Relaxed point defects in HfTiP (Pnma)

Each is one defect in a periodic cell, named by the atoms that it adds and removes. Nearby atoms may have rearranged, and its site needn't be the most stable one. Unless it was free, the lattice is the bulk crystal's, which may come from another functional.

One interstitial H atom (HHf12P12Ti12), relaxed in r2SCAN with the lattice free:
37
Lattice="-6.7074 7.0722 0.0192 -13.4154 3.5355 0.0381 13.3927 -3.5353 8.1189" pbc="T T T"
Ti -4.283 2.612 0.475
H -12.815 6.162 0.469
Ti -10.979 6.163 0.487
Ti -17.681 9.706 0.512
P -8.472 2.623 1.147
P -8.468 6.161 1.146
P -1.822 2.624 1.169
Hf 0.233 0.844 1.376
Hf -6.465 4.393 1.373
Hf -13.185 7.938 1.419
Hf -3.122 0.849 2.698
Hf -9.824 4.389 2.706
Hf -3.119 4.402 2.701
P -5.118 2.629 2.934
P -5.121 6.158 2.932
P -11.801 6.156 3.005
Ti -7.625 2.63 3.601
Ti -0.912 2.626 3.568
Ti -7.628 6.155 3.599
Ti 0.883 0.847 4.538
Ti 0.885 4.401 4.539
Ti -5.819 4.395 4.561
P -1.617 0.857 5.199
P 5.095 0.857 5.195
P -1.614 4.395 5.202
Hf -3.613 2.634 5.436
Hf 3.096 2.624 5.416
Hf -3.614 6.154 5.438
Hf 6.448 -0.919 6.749
Hf -0.254 2.627 6.724
Hf -6.967 6.169 6.786
P 1.774 0.838 6.941
P 1.777 4.413 6.939
P -4.97 4.394 7.01
Ti 10.961 -2.669 7.625
Ti 4.245 0.86 7.643
Ti -2.46 4.379 7.666
